Relaxed structures from a DFT study of interstitial O in amorphous Ga-Zn oxide (Ga:Zn = 1:1)

They can include metastable forms and reference structures, such as a clean host or a free molecule. Learned potentials proposed many of the starting structures, and made any amorphous part.

A periodic cell (Ga36O91Zn36), relaxed in r2SCAN:
163
Lattice="12.65 0 0 0 12.65 0 0 0 12.65" pbc="T T T"
O 5.414 3.488 0.092
O 7.881 7.21 0.08
O 7.169 10.042 0.15
O 5.588 0.472 0.438
O 10.165 9.203 0.39
Zn 10.65 0.156 0.455
Ga 6.51 8.359 0.579
O 11.139 6.523 0.749
Ga 3.91 12.32 0.727
Ga 9.257 3.19 0.888
Ga 3.959 4.272 0.93
Zn 7.055 11.887 0.924
O 4.261 10.515 0.962
O 10.651 1.977 1.113
Ga 6.11 2.123 1.093
O 2.595 3.015 1.125
Zn 9.51 7.482 1.113
Zn 2.525 9.482 1.187
O 1.14 5.902 1.305
Zn 11.669 9.896 1.271
O 0.887 10.614 1.278
O 7.862 2.16 1.625
Ga 12.056 5.601 2.037
O 11.281 11.826 2.042
O 9.608 4.535 2.063
O 3.998 5.672 2.088
O 0.595 1.182 2.294
O 3.343 0.31 2.367
O 6.145 8.352 2.384
Ga 0.446 11.993 2.439
Ga 2.356 1.835 2.518
Ga 11.708 2.26 2.543
Ga 2.354 6.423 2.553
O 5.194 2.498 2.684
O 2.341 8.264 2.667
O 12.415 3.926 2.776
O 6.466 11.978 2.854
Zn 5.486 6.627 2.971
O 9.123 7.245 3.031
Zn 5.242 10.166 3.031
O 11.64 9.242 3.142
O 6.733 5.148 3.232
Zn 5.071 0.583 3.341
Ga 8.589 5.411 3.296
Zn 8.506 1.79 3.442
O 8.781 10.121 3.532
Zn 10.402 11.041 3.562
O 11.821 6.456 3.705
Zn 0.845 9.312 3.769
Ga 10.661 7.894 3.933
Zn 7.684 8.572 3.902
Ga 5.99 3.612 3.972
O 9.078 0.124 4.135
O 10.655 2.233 4.109
O 0.931 11.302 4.071
O 2.213 2.457 4.218
O 2.017 5.652 4.207
O 3.666 10.329 4.152
Zn 1.039 3.94 4.295
Ga 7.674 11.438 4.278
Zn 3.304 8.535 4.588
O 6.42 9.981 4.65
O 7.268 2.551 4.715
O 4.582 7.06 4.719
Zn 10.879 4.124 4.874
O 9.174 4.857 4.923
O 4.336 0.725 5.135
O 4.579 3.814 5.157
Zn 0.486 6.517 5.232
O 1.478 8.305 5.321
O 11.083 11.64 5.322
Ga 10.493 0.814 5.361
Zn 3.596 5.478 5.401
O 7.563 7.409 5.418
Ga 3.543 2.342 5.492
Zn 3.323 11.577 5.505
O 12.528 4.449 5.744
O 10.602 8.428 5.7
Ga 0.281 11.862 5.717
O 12.363 1.063 6.117
Ga 5.895 7.179 6.076
O 7.305 12.049 6.085
Zn 8.207 5.713 6.383
Zn 5.603 0.231 6.525
Zn 6.143 10.044 6.499
Zn 7.534 2.591 6.582
O 1.911 12.355 6.594
Zn 10.784 10.168 6.675
O 9.416 1.368 6.843
O 6.285 5.579 6.864
O 2.585 2.551 7.103
O 0.146 10.481 7.129
O 4.645 11.238 7.06
O 3.034 5.666 7.219
O 12.527 6.87 7.18
Ga 10.743 7.391 7.239
Zn 0.962 8.6 7.162
Ga 1.171 1.309 7.256
O 5.083 8.297 7.304
Ga 8.484 12.426 7.441
O 6.054 1.746 7.533
O 9.733 5.954 7.528
Zn 0.051 4.915 7.593
O 9.543 11.03 7.815
O 7.8 3.94 7.96
Ga 2.994 4.116 8.232
Zn 3.474 7.317 8.195
O 7.076 9.838 8.157
Zn 10.232 2.191 8.454
O 10.407 8.704 8.489
Ga 1.059 11.296 8.587
Zn 6.027 5.255 8.704
O 2.107 8.595 8.672
O 11.423 3.765 8.835
O 0.552 0.506 8.854
O 1.324 4.259 8.921
Ga 8.748 9.567 8.859
Ga 4.412 11.12 8.868
O 8.72 3.458 9.02
O 7.888 0.259 9.122
Ga 6.015 8.517 9.059
Ga 6.295 1.166 9.248
O 4.52 4.126 9.209
Zn 9.983 5.075 9.179
O 2.699 11.581 9.325
O 4.978 6.919 9.525
O 7.702 8.108 9.832
O 5.05 12.617 9.768
O 10.493 0.978 9.877
O 4.903 9.727 9.939
O 0.359 10.358 10.03
Zn 11.286 9.466 10.123
Ga 0.086 3.755 10.176
Zn 3.256 0.492 10.338
Ga 12.184 0.753 10.447
O 7.068 5.295 10.449
Ga 1.443 8.631 10.445
O 6.324 2.483 10.532
O 9.471 10.348 10.47
Zn 9.162 12.409 10.487
Ga 7.751 3.612 10.692
O 9.896 6.261 10.688
O 3.196 2.325 10.768
Ga 4.645 3.397 10.919
Ga 8.118 6.731 10.954
O 2.397 7.081 10.953
O 12.335 8.035 10.96
O 0.308 2.263 11.176
Ga 4.179 6.705 11.173
O 12.611 5.107 11.379
Ga 11.484 6.548 11.592
Zn 4.263 9.691 11.731
O 9.109 3.441 11.788
O 2.291 9.631 11.837
O 3.638 5.008 11.852
Zn 1.099 11.232 11.906
O 12.083 12.264 11.862
Zn 1.643 5.744 12.082
O 2.522 0.058 12.215
Zn 1.927 2.041 12.203
Ga 8.915 10.236 12.248
O 4.975 7.908 12.319
O 8.87 12.116 12.505

A periodic cell (Ga36O91Zn36), relaxed in HSE06:
163
Lattice="12.65 0 0 0 12.65 0 0 0 12.65" pbc="T T T"
O 5.404 3.478 0.091
O 7.88 7.216 0.074
O 7.179 10.039 0.159
O 5.59 0.473 0.448
O 10.166 9.202 0.39
Zn 10.655 0.16 0.456
Ga 6.513 8.361 0.579
O 11.14 6.503 0.74
Ga 3.914 12.323 0.728
Ga 9.247 3.183 0.89
Ga 3.957 4.271 0.923
O 4.254 10.523 0.949
Zn 7.055 11.884 0.925
O 10.648 1.98 1.121
Ga 6.112 2.125 1.093
O 2.596 3.013 1.123
Zn 9.514 7.474 1.106
Zn 2.523 9.499 1.194
O 1.148 5.901 1.306
Zn 11.659 9.899 1.289
O 0.883 10.625 1.282
O 7.86 2.145 1.624
Ga 12.072 5.615 2.036
O 11.278 11.827 2.045
O 9.571 4.53 2.059
O 3.995 5.672 2.076
O 0.589 1.182 2.302
O 3.345 0.323 2.357
O 6.145 8.348 2.381
Ga 0.436 11.995 2.443
Ga 2.349 1.836 2.512
Ga 11.706 2.263 2.543
Ga 2.359 6.426 2.55
O 5.21 2.5 2.687
O 2.335 8.262 2.663
O 12.393 3.936 2.777
O 6.465 11.976 2.863
Zn 5.482 6.624 2.973
O 9.13 7.247 3.028
Zn 5.252 10.165 3.05
O 6.731 5.149 3.242
O 11.634 9.248 3.151
Zn 5.069 0.589 3.336
Ga 8.583 5.418 3.296
Zn 8.495 1.783 3.447
O 8.782 10.129 3.546
Zn 10.399 11.053 3.574
O 11.834 6.479 3.689
Zn 0.839 9.316 3.773
Ga 10.659 7.898 3.933
Zn 7.685 8.579 3.9
Ga 5.993 3.613 3.976
O 9.077 0.126 4.148
O 10.669 2.222 4.113
O 0.917 11.306 4.072
O 2.217 2.47 4.204
O 2.021 5.655 4.2
O 3.67 10.321 4.16
Zn 1.036 3.949 4.285
Ga 7.673 11.439 4.286
Zn 3.293 8.527 4.586
O 7.278 2.571 4.721
O 4.58 7.058 4.724
O 6.429 9.986 4.661
Zn 10.878 4.113 4.854
O 9.189 4.883 4.916
O 4.34 0.731 5.135
O 4.576 3.807 5.151
Zn 0.483 6.518 5.227
O 1.471 8.307 5.323
O 11.086 11.647 5.332
Ga 10.495 0.814 5.37
Zn 3.597 5.473 5.399
O 7.548 7.412 5.407
Ga 3.537 2.34 5.482
Zn 3.335 11.578 5.509
O 12.525 4.461 5.73
O 10.597 8.43 5.699
Ga 0.281 11.867 5.72
O 12.366 1.061 6.128
Ga 5.892 7.173 6.078
O 7.309 12.052 6.09
Zn 8.211 5.734 6.37
Zn 5.605 0.229 6.522
Zn 6.145 10.043 6.51
Zn 7.533 2.576 6.59
O 1.911 12.358 6.578
Zn 10.785 10.174 6.681
O 9.42 1.359 6.851
O 6.297 5.587 6.871
O 2.584 2.545 7.094
O 0.152 10.489 7.135
O 4.65 11.239 7.064
O 3.044 5.661 7.22
O 12.513 6.871 7.176
Ga 10.738 7.398 7.235
Zn 0.952 8.597 7.166
Ga 1.178 1.298 7.255
O 5.093 8.291 7.308
Ga 8.484 12.422 7.447
O 6.061 1.731 7.543
O 9.718 5.977 7.537
Zn 0.04 4.914 7.581
O 9.536 11.026 7.818
O 7.814 3.921 7.974
Ga 2.992 4.112 8.224
Zn 3.481 7.314 8.203
O 7.083 9.827 8.162
Zn 10.225 2.192 8.468
O 10.405 8.709 8.482
Ga 1.051 11.295 8.6
Zn 6.022 5.249 8.705
O 2.095 8.575 8.677
O 11.418 3.775 8.834
O 0.555 0.502 8.853
O 1.319 4.245 8.899
Ga 8.749 9.564 8.864
Ga 4.41 11.118 8.866
O 8.707 3.462 9.016
O 7.889 0.257 9.126
Ga 6.018 8.518 9.062
O 4.51 4.127 9.209
Zn 9.973 5.078 9.172
Ga 6.299 1.159 9.255
O 2.699 11.585 9.306
O 4.981 6.923 9.533
O 7.701 8.105 9.834
O 5.055 12.61 9.764
O 10.501 0.969 9.876
O 4.902 9.728 9.932
O 0.357 10.352 10.033
Zn 11.288 9.453 10.118
Ga 0.088 3.761 10.162
Zn 3.27 0.484 10.342
Ga 12.189 0.76 10.445
Ga 1.441 8.624 10.449
O 6.319 2.488 10.524
O 7.076 5.294 10.45
O 9.47 10.338 10.473
Zn 9.168 12.399 10.483
Ga 7.747 3.612 10.69
O 9.892 6.254 10.694
O 3.203 2.321 10.764
Ga 4.642 3.397 10.914
Ga 8.117 6.731 10.954
O 2.409 7.088 10.967
O 12.335 8.022 10.956
O 0.314 2.272 11.156
Ga 4.186 6.706 11.177
O 12.621 5.112 11.36
Ga 11.482 6.538 11.585
Zn 4.252 9.68 11.725
O 9.088 3.419 11.794
O 2.283 9.626 11.837
O 3.649 5.01 11.851
Zn 1.103 11.234 11.912
O 12.096 12.281 11.861
Zn 1.646 5.746 12.078
O 2.535 0.06 12.21
Zn 1.932 2.04 12.191
Ga 8.919 10.234 12.25
O 4.985 7.909 12.314
O 8.88 12.107 12.502

A periodic cell (Ga36O91Zn36, charge -1, net moment 1 μB), relaxed in r2SCAN:
163
Lattice="12.65 0 0 0 12.65 0 0 0 12.65" pbc="T T T"
O 5.394 3.451 0.101
O 7.874 7.197 0.078
O 7.252 10.098 0.302
Zn 10.718 0.181 0.367
O 10.141 9.267 0.352
O 5.703 0.454 0.543
Ga 6.54 8.4 0.583
Ga 9.328 3.226 0.728
O 11.184 6.622 0.742
Ga 4 12.309 0.776
Ga 3.938 4.259 0.914
O 10.718 2.016 0.974
O 4.212 10.476 0.952
Ga 6.185 2.145 1.116
O 2.599 2.989 1.127
Zn 9.527 7.541 1.052
Zn 2.482 9.45 1.167
Zn 7.259 11.974 1.246
Zn 11.659 9.862 1.289
O 0.892 10.619 1.265
O 1.094 5.851 1.369
O 7.917 2.399 1.623
O 9.772 4.617 1.89
Ga 11.94 5.492 2.021
O 11.285 11.793 1.956
O 4 5.632 2.107
O 0.563 1.132 2.33
O 3.291 0.319 2.363
O 6.165 8.286 2.39
Ga 2.287 1.835 2.525
Ga 11.649 2.201 2.514
Ga 0.428 11.946 2.469
Ga 2.339 6.377 2.565
O 12.432 3.823 2.741
O 2.411 8.22 2.66
O 5.329 2.444 2.761
O 6.04 11.725 2.911
Zn 5.522 6.547 2.959
O 9.118 7.28 2.995
Zn 5.076 10.003 3.013
O 8.439 12.481 2.965
O 11.763 9.089 3.053
O 6.824 5.106 3.218
Ga 8.689 5.376 3.156
Zn 4.975 0.58 3.367
Zn 8.534 1.722 3.436
Zn 10.131 11.577 3.425
O 11.799 6.319 3.736
Zn 0.915 9.264 3.753
O 10.488 1.776 3.886
Ga 10.738 7.826 3.855
Zn 7.724 8.515 3.934
Ga 6.15 3.555 4.034
O 0.88 11.231 4.093
O 2.245 2.535 4.207
O 2.033 5.612 4.224
O 8.975 10.132 4.151
Ga 7.446 11.335 4.179
Zn 0.933 3.934 4.297
O 3.596 10.222 4.25
O 6.373 9.807 4.633
Zn 3.34 8.41 4.658
O 7.437 2.544 4.838
O 9.171 4.888 4.82
O 4.65 6.957 4.755
O 4.315 0.727 5.193
O 4.693 3.806 5.178
O 10.959 11.91 5.237
Zn 0.528 6.52 5.254
O 1.501 8.253 5.332
Zn 3.591 5.399 5.388
Ga 3.581 2.383 5.465
O 7.569 7.469 5.537
Ga 10.838 1.202 5.618
Zn 10.803 4.581 5.624
O 10.643 8.341 5.628
Zn 3.371 11.52 5.57
Ga 0.203 11.752 5.731
O 0.037 4.583 5.879
Zn 10.055 10.18 5.858
O 7.334 12.079 5.917
O 0.023 1.022 5.98
Ga 5.909 7.073 6.152
Zn 8.281 5.81 6.267
Zn 5.698 0.322 6.491
Zn 6.123 9.954 6.482
O 10.843 2.89 6.582
O 1.966 12.199 6.682
O 9.322 1.191 6.789
Zn 7.801 2.604 6.767
O 6.494 5.523 7.003
O 2.683 2.531 7.127
Zn 0.938 8.69 7.149
O 0.114 10.478 7.127
O 4.766 11.281 7.062
O 3.145 5.595 7.246
O 12.586 6.942 7.25
Ga 10.811 7.462 7.241
Ga 1.351 1.22 7.252
O 9.959 5.834 7.259
O 5.063 8.222 7.323
Ga 8.502 12.271 7.362
O 6.214 1.804 7.551
O 9.493 10.785 7.57
Zn 0.177 5.041 7.774
O 7.042 9.791 8.146
Zn 3.429 7.282 8.208
Ga 3.066 4.062 8.295
Zn 10.293 2.382 8.429
Ga 1.111 11.277 8.53
O 8.617 3.485 8.623
O 10.274 8.468 8.635
O 2.115 8.585 8.659
O 0.622 0.506 8.82
Zn 5.979 5.358 8.798
Ga 8.728 9.5 8.825
Ga 4.453 11.132 8.857
O 11.497 3.994 8.994
Zn 9.886 5.092 9.05
O 7.9 0.075 9.053
O 1.443 4.303 9.053
Ga 5.983 8.508 9.091
Ga 6.389 1.109 9.238
O 4.612 4.075 9.244
O 2.735 11.548 9.347
O 4.934 6.919 9.571
O 10.551 1.023 9.73
O 5.083 12.631 9.741
O 7.645 8.092 9.875
Zn 11.288 9.461 10.024
O 4.903 9.741 9.951
O 0.366 10.339 9.969
Ga 0.141 3.818 10.28
Zn 3.294 0.458 10.357
Ga 12.226 0.795 10.368
Ga 7.911 3.547 10.38
O 7.136 5.239 10.393
Ga 1.417 8.641 10.422
O 9.462 10.373 10.383
Zn 9.232 12.47 10.427
O 6.453 2.417 10.531
O 9.88 6.217 10.644
O 3.277 2.301 10.763
Ga 4.772 3.309 10.929
O 12.317 8.018 10.9
Ga 8.12 6.699 10.96
O 2.378 7.105 10.988
O 0.379 2.258 11.161
Ga 4.152 6.719 11.234
O 12.618 5.113 11.522
O 9.179 3.398 11.611
Ga 11.462 6.548 11.565
Zn 4.228 9.706 11.729
O 2.259 9.631 11.821
O 12.136 12.29 11.77
O 3.623 5.03 11.882
Zn 1.126 11.255 11.903
O 2.614 0.042 12.23
Zn 1.993 2.008 12.189
Zn 1.638 5.802 12.166
Ga 8.914 10.317 12.18
O 5.002 7.944 12.316
O 8.95 12.183 12.405

A periodic cell (Ga36O91Zn36, charge -1, net moment 1 μB), relaxed in HSE06:
163
Lattice="12.65 0 0 0 12.65 0 0 0 12.65" pbc="T T T"
O 5.384 3.443 0.095
O 7.88 7.207 0.064
O 7.264 10.093 0.308
Zn 10.725 0.182 0.371
O 10.146 9.262 0.354
O 5.703 0.457 0.552
Ga 6.547 8.4 0.584
Ga 9.322 3.225 0.734
O 11.177 6.59 0.73
Ga 4.004 12.312 0.78
Ga 3.935 4.257 0.908
O 4.211 10.485 0.947
O 10.71 2.016 0.988
Zn 9.533 7.531 1.048
Ga 6.182 2.149 1.113
O 2.598 2.988 1.125
Zn 2.486 9.465 1.176
Zn 7.255 11.968 1.249
Zn 11.654 9.862 1.306
O 0.892 10.626 1.277
O 1.096 5.854 1.367
O 7.911 2.389 1.615
O 9.743 4.613 1.893
Ga 11.954 5.499 2.022
O 11.285 11.79 1.964
O 3.997 5.635 2.09
O 0.558 1.132 2.341
O 3.291 0.334 2.354
O 6.171 8.283 2.386
Ga 2.28 1.838 2.522
Ga 11.646 2.204 2.519
Ga 0.422 11.947 2.478
Ga 2.343 6.379 2.558
O 12.421 3.827 2.739
O 2.404 8.217 2.657
O 5.331 2.451 2.753
O 6.043 11.733 2.918
Zn 5.515 6.546 2.958
O 9.121 7.279 2.993
Zn 5.086 10.012 3.023
O 8.435 12.478 2.972
O 11.761 9.076 3.058
O 6.816 5.106 3.219
Ga 8.677 5.378 3.158
Zn 4.973 0.59 3.359
Zn 8.535 1.722 3.43
Zn 10.125 11.582 3.43
O 11.794 6.32 3.731
Zn 0.91 9.267 3.758
O 10.496 1.767 3.896
Ga 10.732 7.821 3.857
Zn 7.723 8.522 3.935
Ga 6.143 3.556 4.03
O 0.869 11.234 4.098
O 2.241 2.537 4.201
O 2.04 5.616 4.211
O 8.971 10.138 4.155
Ga 7.445 11.342 4.188
Zn 0.932 3.945 4.293
O 3.6 10.213 4.252
O 6.378 9.819 4.637
Zn 3.327 8.404 4.652
O 7.433 2.55 4.825
O 9.157 4.898 4.82
O 4.649 6.956 4.759
O 4.321 0.735 5.188
O 4.684 3.797 5.168
Zn 0.531 6.52 5.249
O 10.971 11.901 5.24
O 1.496 8.254 5.335
Zn 3.59 5.397 5.383
Ga 3.572 2.379 5.458
O 7.551 7.479 5.534
Ga 10.837 1.172 5.618
Zn 10.803 4.624 5.606
O 10.632 8.334 5.626
Zn 3.382 11.524 5.564
Ga 0.217 11.757 5.742
O 0.036 4.594 5.872
Zn 10.049 10.177 5.857
O 7.337 12.092 5.916
O 0.007 1.021 6.019
Ga 5.902 7.069 6.155
Zn 8.279 5.835 6.264
Zn 5.693 0.316 6.491
Zn 6.123 9.949 6.487
O 10.832 2.893 6.576
O 1.969 12.215 6.656
O 9.336 1.199 6.791
Zn 7.79 2.575 6.751
O 6.496 5.534 7.009
O 2.683 2.527 7.122
O 0.141 10.488 7.136
O 4.767 11.278 7.062
O 3.158 5.595 7.246
Ga 10.809 7.466 7.241
Zn 0.94 8.684 7.156
Ga 1.361 1.211 7.262
O 9.955 5.846 7.258
O 12.575 6.953 7.258
O 5.072 8.218 7.33
Ga 8.504 12.282 7.356
O 6.217 1.79 7.557
O 9.48 10.791 7.565
Zn 0.185 5.049 7.76
Zn 3.438 7.282 8.22
O 7.045 9.79 8.151
Ga 3.07 4.061 8.284
Zn 10.273 2.375 8.468
O 8.62 3.485 8.644
O 10.271 8.481 8.624
Ga 1.107 11.273 8.552
O 2.108 8.571 8.671
O 0.636 0.499 8.829
Zn 5.974 5.359 8.803
Ga 8.727 9.506 8.825
Ga 4.458 11.128 8.853
O 7.911 0.085 9.049
O 11.505 3.986 8.978
O 1.448 4.3 9.035
Zn 9.891 5.084 9.041
Ga 5.987 8.51 9.094
Ga 6.399 1.105 9.243
O 4.605 4.075 9.245
O 2.744 11.553 9.326
O 4.937 6.924 9.582
O 10.568 0.999 9.739
O 5.097 12.621 9.734
O 7.648 8.083 9.862
O 4.907 9.743 9.947
Zn 11.289 9.445 10.024
O 0.364 10.334 9.979
Ga 0.149 3.819 10.259
Zn 3.318 0.447 10.364
Ga 12.24 0.795 10.373
Ga 7.906 3.552 10.39
O 7.141 5.241 10.394
Ga 1.416 8.637 10.431
O 9.458 10.36 10.389
Zn 9.239 12.45 10.422
O 6.45 2.421 10.523
O 9.883 6.216 10.635
O 3.287 2.295 10.759
Ga 4.771 3.307 10.923
O 12.319 8.008 10.903
Ga 8.124 6.7 10.952
O 2.389 7.117 11.01
O 0.388 2.267 11.143
Ga 4.157 6.722 11.241
O 12.629 5.117 11.492
O 9.163 3.397 11.624
Ga 11.463 6.536 11.556
Zn 4.224 9.697 11.727
O 2.257 9.63 11.825
O 12.158 12.307 11.781
O 3.63 5.034 11.881
Zn 1.136 11.258 11.92
O 2.63 0.043 12.227
Zn 2.001 2.01 12.179
Zn 1.64 5.798 12.161
Ga 8.922 10.311 12.186
O 5.015 7.946 12.314
O 8.966 12.171 12.402

A periodic cell (Ga36O91Zn36, charge -2), relaxed in r2SCAN:
163
Lattice="12.65 0 0 0 12.65 0 0 0 12.65" pbc="T T T"
O 5.393 3.446 0.087
O 7.887 7.216 0.071
O 7.252 10.1 0.297
Zn 10.711 0.184 0.377
O 10.151 9.273 0.363
O 5.701 0.446 0.531
Ga 6.539 8.402 0.569
O 11.18 6.603 0.74
Ga 9.345 3.236 0.772
Ga 3.995 12.313 0.771
Ga 3.942 4.265 0.898
O 4.209 10.48 0.942
O 10.722 2.013 1.004
Ga 6.182 2.139 1.101
O 2.603 2.995 1.127
Zn 9.538 7.546 1.05
Zn 2.48 9.449 1.161
Zn 7.252 11.959 1.242
Zn 11.662 9.867 1.31
O 0.899 10.629 1.265
O 1.097 5.834 1.359
O 7.917 2.37 1.595
O 9.79 4.614 1.936
Ga 11.941 5.479 2.027
O 11.289 11.794 1.957
O 4.008 5.645 2.08
O 0.572 1.135 2.323
O 3.296 0.332 2.357
O 6.152 8.27 2.362
Ga 2.288 1.846 2.528
Ga 0.43 11.951 2.473
Ga 11.65 2.184 2.553
Ga 2.341 6.381 2.552
O 5.323 2.453 2.74
O 2.412 8.224 2.652
O 12.436 3.81 2.753
O 6.022 11.72 2.91
O 8.43 12.427 2.93
Zn 5.529 6.537 2.957
O 9.133 7.303 2.986
Zn 5.058 9.992 2.999
O 11.778 9.113 3.077
O 6.832 5.096 3.214
Ga 8.696 5.398 3.177
Zn 4.986 0.592 3.36
Zn 8.554 1.671 3.374
Zn 10.146 11.596 3.449
O 11.846 6.348 3.704
Zn 0.931 9.298 3.781
O 10.487 1.672 3.885
Ga 10.759 7.825 3.86
Zn 7.741 8.496 3.938
Ga 6.175 3.531 4.03
O 0.896 11.272 4.103
O 2.232 2.533 4.216
O 2.064 5.613 4.206
O 8.98 10.12 4.153
O 3.577 10.236 4.244
Ga 7.435 11.289 4.159
Zn 0.927 3.951 4.317
O 6.347 9.75 4.586
Zn 3.356 8.419 4.663
O 7.465 2.477 4.76
O 9.202 4.998 4.834
O 4.668 6.968 4.75
O 4.341 0.759 5.189
O 4.71 3.802 5.165
O 10.991 11.879 5.23
Zn 0.543 6.526 5.252
O 1.518 8.26 5.34
Zn 3.615 5.405 5.371
Ga 3.575 2.397 5.464
Zn 3.361 11.564 5.547
O 7.586 7.492 5.562
O 10.683 8.326 5.637
Ga 10.716 1.247 5.71
Zn 10.807 4.569 5.711
Ga 0.189 11.827 5.734
Zn 10.102 10.174 5.84
O 0.063 4.633 5.88
O 7.253 11.929 5.926
O 12.552 1.115 6.09
Ga 5.917 7.118 6.158
Zn 8.283 5.817 6.306
Zn 6.111 9.997 6.445
Zn 5.741 0.388 6.475
O 10.265 2.938 6.494
Zn 8.148 2.491 6.627
O 1.941 12.313 6.599
O 9.329 0.837 6.893
O 6.488 5.582 7.03
O 4.747 11.317 7.027
O 2.682 2.559 7.13
O 0.161 10.521 7.129
O 3.162 5.603 7.23
Zn 0.942 8.713 7.152
Ga 1.313 1.277 7.268
O 9.961 5.847 7.299
O 12.611 6.972 7.286
Ga 10.831 7.454 7.261
O 5.019 8.256 7.305
Ga 8.399 12.047 7.416
O 6.455 1.823 7.48
O 9.485 10.621 7.577
Zn 0.228 5.064 7.76
O 7.041 9.762 8.118
Zn 3.412 7.292 8.186
Ga 3.093 4.081 8.289
Zn 10.26 2.367 8.39
Ga 1.085 11.295 8.564
O 10.294 8.39 8.704
O 2.113 8.597 8.674
O 8.651 3.525 8.772
Zn 6.008 5.362 8.819
Ga 8.722 9.396 8.841
Ga 4.454 11.184 8.82
O 0.639 0.529 8.855
O 11.555 3.951 8.921
O 1.489 4.355 9.074
Zn 9.924 5.049 9.067
Ga 5.95 8.528 9.069
O 7.819 12.552 9.114
Ga 6.461 1.146 9.181
O 4.646 4.052 9.226
O 2.727 11.553 9.329
O 5.023 0.119 9.579
O 4.912 6.937 9.553
O 10.529 1.048 9.759
O 7.615 8.054 9.853
O 4.932 9.815 9.941
Zn 11.279 9.448 10.048
O 0.348 10.346 9.99
Ga 0.161 3.822 10.248
Zn 3.264 0.491 10.317
Ga 12.206 0.823 10.383
Ga 1.413 8.643 10.431
O 9.453 10.33 10.389
Zn 9.236 12.442 10.405
O 6.476 2.392 10.545
Ga 7.91 3.57 10.458
O 7.062 5.24 10.482
O 9.876 6.209 10.649
O 3.266 2.326 10.767
Ga 4.794 3.286 10.911
O 12.323 8.026 10.941
Ga 8.113 6.681 10.963
O 2.377 7.119 11.007
O 0.381 2.279 11.165
Ga 4.152 6.721 11.224
O 12.614 5.117 11.49
Ga 11.455 6.544 11.565
O 9.188 3.49 11.681
Zn 4.225 9.722 11.707
O 2.261 9.647 11.816
O 12.142 12.313 11.782
O 3.624 5.037 11.869
Zn 1.122 11.267 11.909
O 2.623 0.05 12.21
Zn 1.991 2.015 12.194
Zn 1.634 5.793 12.155
Ga 8.921 10.315 12.185
O 5.012 7.964 12.277
O 8.961 12.179 12.396
